Relaxed structures from a DFT study of CH2C(O)CHCCHCH adsorbed on Rh(111)

They can include metastable forms and reference structures, such as a clean host or a free molecule. Learned potentials proposed many of the starting structures, and made any amorphous part.

A slab (C6H5ORh64), relaxed in rev-vdW-DF2 with the first 32 atoms held:
76
Lattice="10.7803 0 0 -5.3901 9.336 0 0 0 22.5" pbc="T T F"
Rh 0 1.556 6
Rh 2.695 1.556 6
Rh 5.39 1.556 6
Rh 8.085 1.556 6
Rh -1.347 3.89 6
Rh 1.347 3.89 6
Rh 4.043 3.89 6
Rh 6.738 3.89 6
Rh -2.695 6.224 6
Rh 0 6.224 6
Rh 2.695 6.224 6
Rh 5.39 6.224 6
Rh -4.043 8.558 6
Rh -1.348 8.558 6
Rh 1.348 8.558 6
Rh 4.043 8.558 6
Rh 1.347 0.778 8.2
Rh 4.043 0.778 8.2
Rh 6.738 0.778 8.2
Rh 9.433 0.778 8.2
Rh 0 3.112 8.2
Rh 2.695 3.112 8.2
Rh 5.39 3.112 8.2
Rh 8.085 3.112 8.2
Rh -1.347 5.446 8.2
Rh 1.347 5.446 8.2
Rh 4.043 5.446 8.2
Rh 6.738 5.446 8.2
Rh -2.695 7.78 8.2
Rh 0 7.78 8.2
Rh 2.695 7.78 8.2
Rh 5.39 7.78 8.2
Rh 2.702 0.005 10.379
Rh 5.393 0.008 10.363
Rh 8.082 0.01 10.362
Rh 1.348 2.327 10.366
Rh 4.032 2.323 10.37
Rh 6.728 2.321 10.381
Rh 9.429 2.325 10.365
Rh -0.013 4.67 10.362
Rh 2.684 4.669 10.357
Rh 5.382 4.666 10.364
Rh 8.068 4.673 10.362
Rh -4.043 7.029 10.391
Rh -1.355 7.019 10.374
Rh 1.341 7.019 10.382
Rh 4.039 7.013 10.361
Rh -5.378 9.332 10.395
Rh -0.045 1.586 12.513
Rh -1.383 3.886 12.528
Rh 1.311 3.917 12.515
Rh 4.031 3.916 12.524
Rh 6.718 3.898 12.54
Rh -2.698 6.21 12.523
Rh -0.008 6.203 12.52
Rh 2.696 6.202 12.523
Rh 5.381 6.218 12.521
Rh 4.05 8.541 12.539
Rh 2.652 1.627 12.621
Rh 5.343 1.619 12.605
Rh 8.056 1.587 12.637
Rh -1.342 8.531 12.571
Rh 1.38 8.497 12.634
Rh -4.064 8.557 12.617
C 7.734 0.347 14.175
C 5.204 0.384 14.187
C 2.653 0.471 14.605
O -3.813 9.028 14.609
C -1.422 9.124 14.62
C 2.528 1.889 14.75
C 1.083 9.236 14.679
H 8.615 0.05 14.774
H 1.546 2.262 15.057
H 3.388 2.451 15.124
H -1.385 8.247 15.284
H 1.076 8.536 15.529

A slab (C6H5ORh64), relaxed in rev-vdW-DF2 with the first 32 atoms held:
76
Lattice="10.7803 0 0 -5.3901 9.336 0 0 0 22.5" pbc="T T F"
Rh 0 1.556 6
Rh 2.695 1.556 6
Rh 5.39 1.556 6
Rh 8.085 1.556 6
Rh -1.347 3.89 6
Rh 1.347 3.89 6
Rh 4.043 3.89 6
Rh 6.738 3.89 6
Rh -2.695 6.224 6
Rh 0 6.224 6
Rh 2.695 6.224 6
Rh 5.39 6.224 6
Rh -4.043 8.558 6
Rh -1.348 8.558 6
Rh 1.348 8.558 6
Rh 4.043 8.558 6
Rh 1.347 0.778 8.2
Rh 4.043 0.778 8.2
Rh 6.738 0.778 8.2
Rh 9.433 0.778 8.2
Rh 0 3.112 8.2
Rh 2.695 3.112 8.2
Rh 5.39 3.112 8.2
Rh 8.085 3.112 8.2
Rh -1.347 5.446 8.2
Rh 1.347 5.446 8.2
Rh 4.043 5.446 8.2
Rh 6.738 5.446 8.2
Rh -2.695 7.78 8.2
Rh 0 7.78 8.2
Rh 2.695 7.78 8.2
Rh 5.39 7.78 8.2
Rh 0.004 0.01 10.393
Rh -1.351 2.338 10.387
Rh 1.326 2.337 10.394
Rh 4.025 2.329 10.361
Rh 6.733 2.333 10.36
Rh -2.69 4.675 10.39
Rh 0 4.667 10.377
Rh 2.676 4.662 10.371
Rh 5.385 4.672 10.356
Rh -4.037 7.002 10.376
Rh -1.343 7.002 10.372
Rh 1.332 6.999 10.367
Rh 4.033 7.006 10.361
Rh -2.7 9.333 10.365
Rh -0.009 9.331 10.362
Rh 2.683 9.335 10.361
Rh 5.367 1.536 12.524
Rh 8.033 1.531 12.525
Rh 2.703 1.562 12.523
Rh 4.053 3.888 12.514
Rh 6.68 3.87 12.522
Rh 2.677 6.238 12.523
Rh 5.333 6.219 12.526
Rh 1.311 8.541 12.527
Rh 4.009 8.556 12.524
Rh -1.411 3.863 12.563
Rh 1.386 3.89 12.554
Rh -2.784 6.212 12.626
Rh 0.01 6.218 12.625
Rh -4.092 8.575 12.557
Rh -1.363 8.572 12.617
Rh -0.034 1.539 12.658
C -2.372 7.784 14.146
C -1.11 5.602 14.199
O 1.268 3.861 14.595
C -1.11 4.218 14.641
C 0.068 3.344 14.65
C -2.126 6.488 14.699
H -3.078 8.409 14.729
C -0.084 1.9 14.768
H 0.787 1.397 15.202
H 9.734 1.551 15.161
H -1.955 3.879 15.258
H -2.734 6.157 15.555

A slab (C6H5ORh64), relaxed in rev-vdW-DF2 with the first 32 atoms held:
76
Lattice="10.7803 0 0 -5.3901 9.336 0 0 0 22.5" pbc="T T F"
Rh 0 1.556 6
Rh 2.695 1.556 6
Rh 5.39 1.556 6
Rh 8.085 1.556 6
Rh -1.347 3.89 6
Rh 1.347 3.89 6
Rh 4.043 3.89 6
Rh 6.738 3.89 6
Rh -2.695 6.224 6
Rh 0 6.224 6
Rh 2.695 6.224 6
Rh 5.39 6.224 6
Rh -4.043 8.558 6
Rh -1.348 8.558 6
Rh 1.348 8.558 6
Rh 4.043 8.558 6
Rh 1.347 0.778 8.2
Rh 4.043 0.778 8.2
Rh 6.738 0.778 8.2
Rh 9.433 0.778 8.2
Rh 0 3.112 8.2
Rh 2.695 3.112 8.2
Rh 5.39 3.112 8.2
Rh 8.085 3.112 8.2
Rh -1.347 5.446 8.2
Rh 1.347 5.446 8.2
Rh 4.043 5.446 8.2
Rh 6.738 5.446 8.2
Rh -2.695 7.78 8.2
Rh 0 7.78 8.2
Rh 2.695 7.78 8.2
Rh 5.39 7.78 8.2
Rh 5.389 0.01 10.374
Rh 8.079 0.003 10.36
Rh 1.34 2.331 10.355
Rh 4.056 2.327 10.384
Rh 6.732 2.342 10.377
Rh 9.42 2.334 10.361
Rh -0.005 4.68 10.373
Rh 2.699 4.663 10.355
Rh 5.397 4.663 10.388
Rh 8.075 4.662 10.378
Rh -1.345 6.998 10.37
Rh 1.345 6.996 10.362
Rh 4.033 7.012 10.382
Rh 6.73 6.996 10.378
Rh -2.704 9.326 10.367
Rh 5.371 9.325 10.373
Rh 2.659 1.545 12.521
Rh 0.014 1.557 12.512
Rh -1.323 3.914 12.514
Rh 1.352 3.853 12.515
Rh 4.025 3.892 12.53
Rh -2.679 6.223 12.536
Rh 5.379 6.227 12.55
Rh -1.393 8.549 12.52
Rh -4.08 8.552 12.544
Rh 1.288 8.584 12.537
Rh 5.329 1.552 12.562
Rh 8.122 1.593 12.551
Rh 2.721 6.167 12.605
Rh 6.76 3.906 12.668
Rh 0.036 6.224 12.679
Rh 4.01 8.54 12.69
C 1.546 6.598 14.171
C 2.625 8.918 14.18
C 8.088 0.998 14.581
O 5.706 1.397 14.573
C 6.921 1.893 14.627
C 1.647 7.973 14.627
C 7.06 3.349 14.729
H 1.266 5.836 14.919
H 8.994 1.34 15.092
H 8.037 3.704 15.08
H 6.211 3.832 15.231
H 0.96 8.306 15.42
